Relaxed structures from a DFT study of O in place of N at the 180° domain wall on (10-10) in wurtzite AlN

They can include metastable forms and reference structures, such as a clean host or a free molecule. Learned potentials proposed many of the starting structures, and made any amorphous part.

The defect with the wall at one place (Al108N107O, charge +1), relaxed in r2SCAN+rVV10:
216
Lattice="9.9454 0 0 0 9.3111 0 -0.0006 1.5534 24.2525" pbc="T T T"
N 2.708 2.242 0.936
Al 4.629 2.242 0.946
N 7.681 2.242 0.936
Al 9.602 2.242 0.946
N 2.708 5.346 0.935
Al 4.628 5.346 0.946
N 7.681 5.346 0.936
Al 9.602 5.346 0.945
N 2.708 8.45 0.936
Al 4.629 8.45 0.946
N 7.681 8.45 0.936
Al 9.602 8.45 0.945
N 0.239 0.691 1.811
Al 2.127 0.691 1.802
N 5.212 0.691 1.811
Al 7.1 0.691 1.802
N 0.239 3.794 1.81
Al 2.127 3.794 1.801
N 5.212 3.795 1.811
Al 7.1 3.794 1.801
N 0.239 6.898 1.81
Al 2.127 6.898 1.801
N 5.212 6.898 1.811
Al 7.1 6.898 1.801
N 2.719 0.691 3.6
Al 4.615 0.691 3.608
N 7.691 0.691 3.6
Al 9.588 0.691 3.607
N 2.719 3.795 3.6
Al 4.615 3.795 3.607
N 7.692 3.795 3.6
Al 9.588 3.795 3.607
N 2.719 6.898 3.6
Al 4.615 6.898 3.607
N 7.691 6.898 3.6
Al 9.588 6.898 3.607
N 0.232 2.243 4.497
Al 2.129 2.243 4.487
N 5.205 2.243 4.497
Al 7.101 2.243 4.487
N 0.232 5.347 4.498
Al 2.129 5.347 4.488
N 5.205 5.346 4.498
Al 7.101 5.346 4.487
N 0.232 8.45 4.498
Al 2.129 8.45 4.488
N 5.205 8.45 4.498
Al 7.101 8.45 4.487
N 2.725 2.243 6.287
Al 4.613 2.243 6.293
N 7.698 2.243 6.286
Al 9.586 2.243 6.293
N 2.725 5.347 6.288
Al 4.613 5.347 6.294
N 7.698 5.347 6.287
Al 9.585 5.347 6.294
N 2.725 8.45 6.288
Al 9.585 8.45 6.294
Al 4.613 8.45 6.294
N 7.698 8.45 6.287
Al 2.142 0.691 7.149
Al 7.114 0.691 7.148
Al 2.142 3.795 7.149
Al 7.114 3.795 7.148
Al 7.114 6.899 7.149
N 0.221 0.691 7.162
N 5.194 0.691 7.161
N 0.221 3.795 7.162
N 5.194 3.795 7.161
N 0.221 6.898 7.164
Al 2.142 6.899 7.151
N 5.194 6.899 7.162
Al 0.321 0.691 9.032
N 2.24 0.691 9.036
Al 5.294 0.691 9.032
N 7.214 0.691 9.034
Al 0.321 3.795 9.032
N 2.24 3.795 9.036
Al 5.294 3.795 9.032
N 7.214 3.795 9.034
Al 0.32 6.899 9.035
N 2.239 6.899 9.039
Al 5.293 6.899 9.033
N 7.214 6.899 9.036
Al 2.826 2.243 9.886
N 4.713 2.243 9.91
Al 7.795 2.243 9.886
N 9.684 2.243 9.912
Al 2.824 5.346 9.891
N 4.712 5.346 9.911
Al 7.795 5.347 9.889
N 9.684 5.345 9.915
Al 2.824 8.451 9.891
N 4.712 8.451 9.911
Al 7.795 8.451 9.889
N 9.684 8.453 9.915
Al 0.348 2.244 11.686
N 2.238 2.244 11.699
Al 5.312 2.243 11.693
N 7.209 2.244 11.697
Al 0.341 5.35 11.694
N 2.234 5.344 11.704
Al 5.313 5.349 11.694
N 7.21 5.346 11.7
Al 0.341 8.448 11.694
Al 5.313 8.449 11.694
N 2.234 8.454 11.704
N 7.21 8.452 11.7
Al 2.829 3.793 12.582
N 4.726 3.795 12.598
Al 7.793 3.795 12.575
N 9.695 3.784 12.605
Al 2.825 6.899 12.586
N 4.724 6.899 12.594
Al 7.795 6.899 12.585
N 9.696 6.899 12.6
Al 2.829 10.005 12.582
N 4.726 10.003 12.598
Al 7.793 10.003 12.575
N 9.695 10.014 12.605
Al 0.358 3.846 14.354
N 2.227 3.782 14.393
Al 5.319 3.802 14.378
N 7.233 3.792 14.386
Al 0.342 6.899 14.383
N 2.236 6.899 14.388
Al 5.313 6.899 14.38
N 7.214 6.899 14.385
Al 0.358 9.952 14.354
N 2.227 10.016 14.393
Al 5.319 9.997 14.378
N 7.233 10.006 14.386
Al 2.856 2.244 15.279
N 4.747 2.244 15.279
Al 7.722 2.244 15.279
O 9.687 2.244 15.279
N 4.729 5.344 15.277
N 9.697 5.335 15.286
Al 2.832 5.35 15.284
Al 7.795 5.354 15.285
Al 2.832 8.448 15.284
Al 7.795 8.444 15.285
N 4.729 8.454 15.277
N 9.697 8.462 15.285
Al 0.359 2.244 17.133
N 2.227 2.244 17.052
Al 5.318 2.244 17.081
N 7.232 2.244 17.065
N 2.241 5.347 17.069
Al 5.312 5.349 17.075
N 7.211 5.347 17.069
Al 0.348 5.354 17.081
Al 0.348 8.444 17.081
Al 5.312 8.45 17.075
N 2.241 8.451 17.069
N 7.211 8.451 17.07
N 9.695 3.792 17.948
N 9.695 10.006 17.948
Al 2.832 3.8 17.97
N 4.727 3.792 17.962
Al 7.795 3.804 17.975
Al 2.83 6.899 17.974
N 4.725 6.899 17.964
Al 7.796 6.899 17.974
N 9.695 6.899 17.963
Al 2.832 9.998 17.971
N 4.727 10.007 17.962
Al 7.795 9.995 17.975
N 2.234 3.794 19.75
N 2.234 10.005 19.75
Al 0.337 3.797 19.77
Al 5.309 3.795 19.769
N 7.209 3.795 19.754
Al 0.337 6.899 19.768
N 2.235 6.899 19.755
Al 5.309 6.899 19.767
N 7.207 6.899 19.756
Al 0.337 10.001 19.77
Al 5.309 10.003 19.769
N 7.209 10.004 19.754
N 9.693 2.244 20.646
N 9.692 5.346 20.647
N 9.692 8.452 20.647
Al 2.826 2.244 20.654
N 4.721 2.244 20.651
Al 7.797 2.244 20.656
Al 2.825 5.348 20.654
N 4.72 5.347 20.651
Al 7.796 5.348 20.656
Al 2.825 8.451 20.654
N 4.72 8.452 20.651
Al 7.796 8.45 20.656
N 2.224 2.244 22.439
N 7.197 2.244 22.44
N 2.224 5.347 22.439
N 7.197 5.347 22.44
N 2.224 8.452 22.439
N 7.197 8.452 22.44
Al 0.336 2.244 22.458
Al 5.309 2.244 22.46
Al 0.336 5.347 22.458
Al 5.309 5.347 22.459
Al 0.336 8.452 22.458
Al 5.308 8.451 22.459
Al 2.807 3.796 23.315
N 4.726 3.796 23.316
Al 7.779 3.796 23.316
N 9.699 3.795 23.314
Al 2.806 6.899 23.314
N 4.726 6.899 23.315
Al 7.779 6.899 23.315
N 9.698 6.899 23.313
Al 2.807 10.003 23.315
N 4.726 10.003 23.315
Al 7.779 10.003 23.315
N 9.699 10.003 23.314

The defect with the wall at one place (Al108N107O, charge +1), relaxed in r2SCAN+rVV10:
216
Lattice="9.9454 0 0 0 9.3111 0 -0.0006 1.5534 24.2525" pbc="T T T"
N 2.726 2.242 0.944
Al 4.647 2.242 0.942
N 7.701 2.242 0.947
Al 9.62 2.242 0.944
N 2.726 5.345 0.943
Al 4.646 5.345 0.941
N 7.7 5.345 0.944
Al 9.619 5.345 0.94
N 2.726 8.45 0.943
Al 4.646 8.45 0.941
N 7.7 8.449 0.944
Al 9.619 8.449 0.94
N 0.256 0.688 1.823
Al 2.145 0.69 1.797
N 5.228 0.689 1.819
Al 7.116 0.689 1.8
N 0.256 3.796 1.823
Al 2.145 3.794 1.797
N 5.228 3.794 1.819
Al 7.116 3.794 1.8
N 0.256 6.897 1.82
Al 2.145 6.897 1.794
N 5.227 6.897 1.819
Al 7.114 6.897 1.795
N 2.73 0.689 3.608
Al 4.627 0.692 3.603
N 7.706 0.687 3.612
Al 9.598 0.693 3.602
N 2.73 3.795 3.608
Al 4.627 3.792 3.603
N 7.706 3.796 3.612
Al 9.598 3.791 3.602
N 2.731 6.897 3.606
Al 4.627 6.897 3.602
N 7.701 6.897 3.607
Al 9.591 6.897 3.594
N 0.244 2.242 4.508
Al 2.144 2.242 4.493
N 5.216 2.242 4.503
Al 7.114 2.242 4.495
Al 2.146 5.346 4.483
N 5.213 5.346 4.506
Al 7.11 5.348 4.49
N 0.244 5.357 4.514
N 0.244 8.438 4.514
Al 2.146 8.449 4.483
N 5.213 8.449 4.506
Al 7.11 8.447 4.49
N 2.725 2.242 6.293
Al 4.626 2.242 6.288
N 7.703 2.242 6.296
Al 9.597 2.242 6.291
N 2.706 5.349 6.294
Al 4.62 5.34 6.287
Al 9.581 5.296 6.263
N 7.713 5.359 6.302
N 2.706 8.446 6.294
N 7.713 8.436 6.302
Al 4.62 8.456 6.287
Al 9.581 8.5 6.263
N 0.242 0.679 7.194
Al 2.144 0.698 7.194
N 5.211 0.687 7.185
Al 7.107 0.693 7.192
N 0.242 3.806 7.194
Al 2.144 3.787 7.194
N 5.211 3.797 7.185
Al 7.107 3.791 7.192
O 0.251 6.898 7.187
Al 2.217 6.898 7.187
N 5.192 6.898 7.187
Al 7.083 6.898 7.188
N 2.728 0.691 8.978
Al 4.627 0.692 8.984
N 7.698 0.691 8.978
Al 9.59 0.698 8.989
N 2.728 3.794 8.978
Al 4.627 3.793 8.984
N 7.698 3.794 8.978
Al 9.59 3.787 8.989
N 2.707 6.898 8.973
Al 4.621 6.898 8.99
N 7.712 6.898 8.961
Al 9.58 6.898 9.042
N 0.244 2.242 9.872
Al 2.143 2.242 9.883
N 5.214 2.242 9.873
Al 7.109 2.242 9.883
N 0.243 5.349 9.857
Al 2.144 5.338 9.884
N 5.212 5.35 9.871
Al 7.107 5.341 9.879
N 0.243 8.447 9.857
N 5.212 8.446 9.871
Al 2.144 8.458 9.884
Al 7.107 8.454 9.879
N 2.732 2.243 11.665
Al 4.631 2.243 11.676
N 7.704 2.243 11.664
Al 9.602 2.243 11.676
N 2.73 5.347 11.662
Al 4.63 5.346 11.677
N 7.705 5.348 11.658
Al 9.602 5.345 11.678
N 2.73 8.449 11.663
Al 4.63 8.45 11.677
N 7.705 8.448 11.658
Al 9.602 8.451 11.679
N 0.247 3.795 12.556
Al 2.143 3.793 12.565
N 5.219 3.795 12.56
Al 7.114 3.794 12.563
N 0.246 6.898 12.555
Al 2.142 6.898 12.564
N 5.218 6.898 12.56
Al 7.113 6.898 12.563
N 0.247 10.001 12.556
Al 2.143 10.003 12.565
N 5.219 10.001 12.56
Al 7.114 10.002 12.563
N 2.743 3.795 14.349
N 7.715 3.795 14.347
N 2.742 6.898 14.348
N 7.715 6.898 14.347
N 2.743 10.001 14.349
N 7.715 10.001 14.347
Al 4.631 3.795 14.368
Al 9.603 3.795 14.367
Al 4.63 6.898 14.368
Al 9.603 6.898 14.367
Al 4.631 10.002 14.368
Al 9.603 10.001 14.367
N 0.241 2.243 15.222
Al 2.161 2.243 15.224
N 5.213 2.243 15.223
Al 7.133 2.243 15.223
N 0.241 5.347 15.222
Al 2.16 5.346 15.224
N 5.213 5.346 15.224
Al 7.133 5.346 15.223
N 0.241 8.45 15.222
Al 2.16 8.45 15.224
N 5.213 8.45 15.224
Al 7.132 8.45 15.224
Al 0.338 2.243 17.106
N 2.258 2.243 17.097
Al 5.311 2.243 17.107
N 7.232 2.243 17.097
Al 0.338 5.347 17.107
N 2.259 5.347 17.097
Al 5.311 5.346 17.107
N 7.232 5.347 17.097
Al 0.338 8.45 17.107
N 2.259 8.45 17.097
Al 5.311 8.45 17.107
N 7.232 8.45 17.097
Al 2.84 3.795 17.962
N 4.728 3.795 17.972
Al 7.813 3.795 17.962
N 9.701 3.795 17.972
Al 2.84 6.898 17.963
N 4.728 6.898 17.972
Al 7.813 6.898 17.963
N 9.701 6.898 17.972
Al 2.84 10.002 17.962
N 4.728 10.002 17.972
Al 7.813 10.002 17.962
N 9.701 10.002 17.972
Al 0.352 3.795 19.768
N 2.248 3.795 19.761
Al 5.325 3.795 19.769
N 7.221 3.795 19.761
Al 0.352 6.898 19.769
N 2.248 6.898 19.761
Al 5.325 6.898 19.769
N 7.221 6.898 19.762
Al 0.352 10.002 19.768
N 2.248 10.002 19.761
Al 5.325 10.002 19.769
N 7.221 10.002 19.761
Al 2.839 2.243 20.648
Al 7.811 2.243 20.649
Al 2.839 5.346 20.648
Al 7.811 5.346 20.649
Al 2.838 8.45 20.648
Al 7.811 8.45 20.648
N 4.735 2.243 20.659
N 9.707 2.243 20.659
N 4.735 5.346 20.659
N 9.707 5.346 20.659
N 4.735 8.45 20.659
N 9.707 8.45 20.659
N 2.242 2.243 22.448
N 7.215 2.244 22.449
N 2.242 5.347 22.448
N 7.215 5.346 22.449
N 2.242 8.45 22.448
N 7.215 8.45 22.448
Al 0.354 2.243 22.455
Al 5.327 2.243 22.455
Al 0.354 5.346 22.455
Al 5.327 5.346 22.455
Al 0.354 8.45 22.454
Al 5.327 8.45 22.454
Al 2.825 3.795 23.31
N 4.745 3.795 23.323
Al 7.798 3.795 23.312
N 9.719 3.795 23.325
Al 2.825 6.899 23.309
N 4.745 6.899 23.323
Al 7.797 6.898 23.31
N 9.718 6.899 23.323
Al 2.825 10.002 23.309
N 4.745 10.002 23.323
Al 7.797 10.003 23.31
N 9.718 10.002 23.323

The defect with the wall at one place (Al108N107O, charge +1), relaxed in r2SCAN+rVV10:
216
Lattice="9.9454 0 0 0 9.3111 0 -0.0006 1.5534 24.2525" pbc="T T T"
N 2.71 2.243 0.938
Al 4.63 2.243 0.943
N 7.683 2.243 0.938
Al 9.603 2.243 0.943
N 2.71 5.346 0.937
Al 4.63 5.346 0.943
N 7.683 5.346 0.937
Al 9.603 5.346 0.943
N 2.71 8.45 0.938
Al 4.63 8.45 0.943
N 7.683 8.45 0.938
Al 9.603 8.45 0.943
N 0.241 0.691 1.812
Al 2.128 0.691 1.798
N 5.213 0.691 1.812
Al 7.101 0.691 1.798
N 0.24 3.795 1.813
Al 2.128 3.795 1.799
N 5.213 3.795 1.812
Al 7.101 3.795 1.798
N 0.24 6.898 1.813
Al 2.128 6.898 1.799
N 5.213 6.898 1.812
Al 7.101 6.898 1.798
N 2.72 0.691 3.602
Al 4.616 0.691 3.604
N 7.693 0.691 3.601
Al 9.589 0.691 3.604
N 2.72 3.795 3.602
Al 4.616 3.795 3.605
N 7.692 3.795 3.602
Al 9.589 3.795 3.605
N 2.72 6.898 3.602
Al 4.616 6.898 3.605
N 7.692 6.898 3.602
Al 9.589 6.898 3.605
N 0.233 2.243 4.5
Al 2.13 2.244 4.484
N 5.206 2.243 4.499
Al 7.102 2.243 4.484
N 0.233 5.347 4.502
Al 2.13 5.347 4.486
N 5.205 5.347 4.5
Al 7.102 5.347 4.485
Al 2.13 8.45 4.484
N 0.233 8.45 4.499
N 5.206 8.45 4.499
Al 7.102 8.45 4.484
N 2.726 2.244 6.288
Al 4.614 2.244 6.29
N 7.698 2.243 6.287
Al 9.585 2.243 6.29
N 2.724 5.347 6.292
Al 4.613 5.347 6.292
N 7.699 5.347 6.288
Al 9.585 5.347 6.293
N 2.726 8.45 6.288
Al 4.614 8.45 6.29
N 7.699 8.451 6.287
Al 9.585 8.451 6.29
Al 2.146 0.692 7.144
Al 7.113 0.692 7.143
Al 2.142 3.794 7.15
Al 7.114 3.795 7.146
Al 2.142 6.9 7.15
Al 7.115 6.899 7.146
N 0.223 0.691 7.163
N 5.193 0.691 7.163
N 0.22 3.793 7.167
N 5.195 3.795 7.163
N 0.22 6.901 7.167
N 5.195 6.899 7.163
Al 0.33 0.692 9.025
N 2.244 0.692 9.035
Al 5.294 0.692 9.031
N 7.215 0.692 9.033
Al 0.321 3.798 9.032
N 2.238 3.793 9.041
Al 5.295 3.797 9.031
N 7.218 3.795 9.035
Al 0.321 6.896 9.032
N 2.238 6.902 9.041
Al 5.295 6.897 9.031
N 7.218 6.9 9.035
Al 2.829 2.242 9.887
N 4.716 2.244 9.913
Al 7.794 2.243 9.881
N 9.686 2.232 9.922
Al 2.826 5.347 9.893
N 4.713 5.347 9.909
Al 7.796 5.347 9.891
N 9.685 5.347 9.916
Al 2.83 8.453 9.887
N 4.716 8.451 9.913
Al 7.795 8.452 9.881
N 9.686 8.462 9.922
N 2.225 2.23 11.705
Al 5.319 2.25 11.694
N 7.231 2.24 11.698
Al 0.359 2.293 11.672
Al 0.343 5.347 11.7
N 2.234 5.347 11.7
Al 5.313 5.347 11.696
N 7.212 5.347 11.697
Al 0.359 8.402 11.672
Al 5.319 8.445 11.695
N 2.225 8.465 11.705
N 7.231 8.454 11.698
Al 2.829 3.798 12.595
N 4.726 3.792 12.589
Al 7.792 3.803 12.596
N 9.695 3.784 12.598
Al 2.829 6.896 12.595
N 4.726 6.902 12.589
Al 7.792 6.892 12.596
N 9.695 6.911 12.598
Al 2.853 10.003 12.59
N 4.745 10.003 12.591
Al 7.719 10.003 12.59
O 9.687 10.003 12.591
Al 0.348 3.803 14.393
N 2.24 3.796 14.381
Al 5.312 3.797 14.388
N 7.21 3.796 14.381
Al 0.348 6.892 14.393
N 2.24 6.9 14.381
Al 5.312 6.898 14.388
N 7.21 6.899 14.382
Al 0.359 10.003 14.446
N 2.226 10.003 14.364
Al 5.318 10.003 14.393
N 7.232 10.003 14.377
Al 2.831 2.248 15.283
N 4.726 2.24 15.274
N 9.695 2.241 15.26
Al 7.794 2.252 15.287
Al 2.829 5.348 15.286
N 4.725 5.347 15.276
Al 7.795 5.348 15.287
N 9.695 5.347 15.275
Al 2.831 8.447 15.283
Al 7.794 8.443 15.287
N 4.726 8.455 15.274
N 9.695 8.454 15.26
Al 0.338 2.246 17.081
N 2.234 2.242 17.062
Al 5.31 2.244 17.079
N 7.209 2.243 17.066
Al 0.338 5.348 17.078
N 2.235 5.348 17.067
Al 5.31 5.348 17.078
N 7.208 5.348 17.068
Al 0.339 8.45 17.081
N 2.234 8.453 17.062
Al 5.31 8.451 17.079
N 7.209 8.452 17.066
Al 2.823 3.796 17.97
N 4.72 3.795 17.963
Al 7.794 3.797 17.973
N 9.692 3.795 17.959
Al 2.823 6.899 17.97
N 4.72 6.9 17.963
Al 7.794 6.899 17.972
N 9.692 6.901 17.959
Al 2.824 10.003 17.971
N 4.721 10.003 17.963
Al 7.795 10.003 17.972
N 9.693 10.003 17.958
Al 0.333 3.796 19.764
N 2.232 3.795 19.754
Al 5.306 3.796 19.765
N 7.205 3.796 19.756
Al 0.333 6.9 19.764
N 2.232 6.9 19.754
Al 5.306 6.9 19.765
N 7.205 6.9 19.756
Al 0.334 10.003 19.764
N 2.232 10.003 19.754
Al 5.306 10.003 19.766
N 7.205 10.003 19.755
N 9.691 5.348 20.65
Al 2.823 2.244 20.652
N 4.718 2.244 20.652
Al 7.796 2.244 20.653
N 9.691 2.244 20.651
Al 2.823 5.348 20.651
N 4.718 5.348 20.652
Al 7.795 5.348 20.652
Al 2.823 8.451 20.652
N 4.718 8.452 20.652
Al 7.796 8.451 20.653
N 9.691 8.452 20.65
N 2.224 2.244 22.441
N 7.197 2.244 22.442
N 2.224 5.348 22.441
N 7.197 5.348 22.441
N 2.224 8.452 22.441
N 7.197 8.452 22.442
Al 0.336 2.244 22.456
Al 5.309 2.244 22.456
Al 0.336 5.348 22.455
Al 5.309 5.348 22.456
Al 0.336 8.452 22.455
Al 5.309 8.452 22.456
Al 2.807 3.796 23.312
N 4.727 3.796 23.316
Al 7.78 3.796 23.312
N 9.7 3.796 23.316
Al 2.807 6.9 23.312
N 4.727 6.9 23.316
Al 7.78 6.9 23.312
N 9.7 6.9 23.316
Al 2.807 10.003 23.312
N 4.727 10.003 23.317
Al 7.78 10.003 23.313
N 9.7 10.003 23.316

The defect with the wall at one place (Al108N107O, charge +1), relaxed in r2SCAN+rVV10:
216
Lattice="9.9454 0 0 0 9.3111 0 -0.0006 1.5534 24.2525" pbc="T T T"
N 2.712 2.243 0.938
Al 4.632 2.243 0.943
N 7.684 2.243 0.937
Al 9.604 2.243 0.942
N 2.712 5.346 0.938
Al 4.632 5.346 0.943
N 7.684 5.346 0.937
Al 9.604 5.346 0.942
N 2.712 8.45 0.938
Al 4.632 8.45 0.943
N 7.684 8.45 0.938
Al 9.604 8.45 0.943
N 0.243 0.691 1.812
Al 2.13 0.691 1.8
N 5.215 0.691 1.812
Al 7.103 0.691 1.799
N 0.243 3.795 1.812
Al 2.13 3.795 1.8
N 5.215 3.795 1.812
Al 7.103 3.795 1.799
N 0.243 6.898 1.812
Al 2.131 6.898 1.8
N 5.215 6.898 1.812
Al 7.103 6.898 1.799
N 2.722 0.691 3.602
Al 4.617 0.691 3.603
N 7.695 0.691 3.601
Al 9.59 0.691 3.603
N 2.722 3.795 3.602
Al 4.617 3.795 3.603
N 7.695 3.795 3.601
Al 9.59 3.795 3.603
N 2.722 6.898 3.602
Al 4.617 6.898 3.603
N 7.695 6.898 3.601
Al 9.59 6.898 3.603
N 0.236 2.243 4.498
Al 2.135 2.243 4.489
N 5.209 2.243 4.498
Al 7.107 2.244 4.487
N 0.236 5.347 4.5
Al 2.135 5.347 4.491
N 5.209 5.347 4.499
Al 7.107 5.347 4.489
N 0.236 8.45 4.498
Al 2.135 8.45 4.489
N 5.209 8.45 4.498
Al 7.107 8.45 4.487
N 2.722 2.244 6.292
Al 4.62 2.244 6.285
N 7.695 2.244 6.289
Al 9.593 2.244 6.284
N 2.721 5.347 6.295
Al 4.62 5.347 6.286
N 7.696 5.347 6.29
Al 9.594 5.347 6.287
Al 4.62 8.45 6.285
N 7.695 8.45 6.289
Al 9.593 8.45 6.284
N 2.722 8.45 6.292
N 0.238 0.691 7.187
Al 2.134 0.691 7.17
N 5.206 0.691 7.188
Al 7.101 0.691 7.165
N 0.236 3.793 7.192
Al 2.131 3.795 7.174
N 5.206 3.795 7.189
Al 7.102 3.796 7.169
N 0.236 6.9 7.192
Al 2.131 6.899 7.174
N 5.206 6.899 7.189
Al 7.102 6.898 7.169
N 2.73 0.692 8.979
Al 4.622 0.692 8.978
N 7.7 0.692 8.968
Al 9.582 0.692 8.965
N 2.725 3.791 8.983
Al 4.616 3.796 8.979
N 7.701 3.796 8.974
Al 9.585 3.799 8.977
N 2.725 6.903 8.983
Al 4.616 6.898 8.979
N 7.701 6.898 8.974
Al 9.585 6.895 8.977
Al 2.147 2.238 9.835
Al 7.12 2.244 9.823
Al 2.145 5.347 9.841
N 5.195 5.347 9.85
Al 7.114 5.347 9.833
Al 2.147 8.456 9.835
Al 7.12 8.45 9.823
N 0.214 2.234 9.859
N 5.203 2.244 9.853
N 0.222 5.347 9.857
N 0.214 8.46 9.859
N 5.203 8.45 9.853
N 2.219 2.231 11.735
Al 5.307 2.249 11.719
N 7.249 2.239 11.715
Al 0.33 2.291 11.703
Al 0.323 5.347 11.727
N 2.24 5.347 11.727
Al 5.294 5.347 11.72
N 7.218 5.347 11.719
Al 0.329 8.404 11.703
Al 5.307 8.446 11.719
N 2.218 8.463 11.735
N 7.249 8.456 11.715
Al 2.828 3.796 12.589
N 4.716 3.791 12.59
Al 7.792 3.804 12.59
N 9.682 3.787 12.605
Al 2.828 6.898 12.589
N 4.716 6.904 12.59
Al 7.792 6.891 12.59
N 9.682 6.907 12.605
Al 2.849 10.003 12.584
N 4.734 10.003 12.591
Al 7.725 10.003 12.587
O 9.676 10.003 12.594
Al 0.348 3.804 14.399
N 2.238 3.795 14.383
Al 5.311 3.797 14.392
N 7.207 3.795 14.38
Al 0.348 6.891 14.399
N 2.238 6.899 14.383
Al 5.311 6.898 14.392
N 7.207 6.899 14.38
N 2.226 10.003 14.368
Al 5.317 10.003 14.397
N 7.229 10.003 14.376
Al 0.363 10.003 14.458
Al 2.829 2.249 15.283
N 4.725 2.24 15.275
N 9.692 2.241 15.262
Al 7.79 2.253 15.286
Al 2.826 5.347 15.285
N 4.722 5.347 15.276
Al 7.791 5.348 15.285
N 9.692 5.347 15.278
Al 2.829 8.446 15.283
Al 7.79 8.443 15.286
N 4.725 8.455 15.275
N 9.692 8.454 15.262
Al 0.337 2.246 17.083
N 2.233 2.242 17.063
Al 5.309 2.244 17.08
N 7.208 2.243 17.066
Al 0.337 5.348 17.08
N 2.233 5.348 17.068
Al 5.308 5.348 17.078
N 7.206 5.348 17.068
Al 0.337 8.449 17.083
N 2.233 8.453 17.063
Al 5.309 8.451 17.08
N 7.208 8.452 17.066
Al 2.822 3.796 17.971
N 4.719 3.795 17.963
Al 7.792 3.797 17.972
N 9.691 3.795 17.96
Al 2.822 6.899 17.971
N 4.719 6.9 17.963
Al 7.792 6.898 17.972
N 9.691 6.9 17.96
Al 2.823 10.003 17.971
N 4.72 10.003 17.963
Al 7.794 10.003 17.972
N 9.692 10.003 17.958
Al 0.333 3.796 19.765
N 2.231 3.795 19.755
Al 5.305 3.796 19.766
N 7.204 3.796 19.756
Al 0.333 6.9 19.765
N 2.231 6.9 19.755
Al 5.305 6.9 19.766
N 7.204 6.9 19.756
Al 0.333 10.003 19.765
N 2.231 10.003 19.754
Al 5.306 10.003 19.766
N 7.205 10.003 19.755
Al 2.823 2.244 20.653
N 4.718 2.244 20.652
Al 7.795 2.244 20.653
N 9.691 2.244 20.651
Al 2.823 5.348 20.652
N 4.718 5.348 20.652
Al 7.795 5.348 20.653
N 9.69 5.348 20.65
Al 2.823 8.451 20.653
N 4.718 8.452 20.652
Al 7.795 8.451 20.653
N 9.691 8.452 20.651
N 2.224 2.244 22.442
N 7.197 2.244 22.442
N 2.224 5.348 22.441
N 7.197 5.348 22.442
N 2.224 8.452 22.441
N 7.197 8.452 22.442
Al 0.337 2.244 22.456
Al 5.309 2.244 22.456
Al 0.337 5.348 22.455
Al 5.309 5.348 22.456
Al 0.337 8.452 22.456
Al 5.309 8.452 22.456
Al 2.808 3.796 23.313
N 4.728 3.796 23.316
Al 7.781 3.796 23.313
N 9.7 3.796 23.315
Al 2.808 6.9 23.313
N 4.728 6.9 23.316
Al 7.78 6.9 23.312
N 9.7 6.9 23.315
Al 2.808 10.003 23.313
N 4.728 10.003 23.316
Al 7.781 10.003 23.313
N 9.7 10.003 23.316
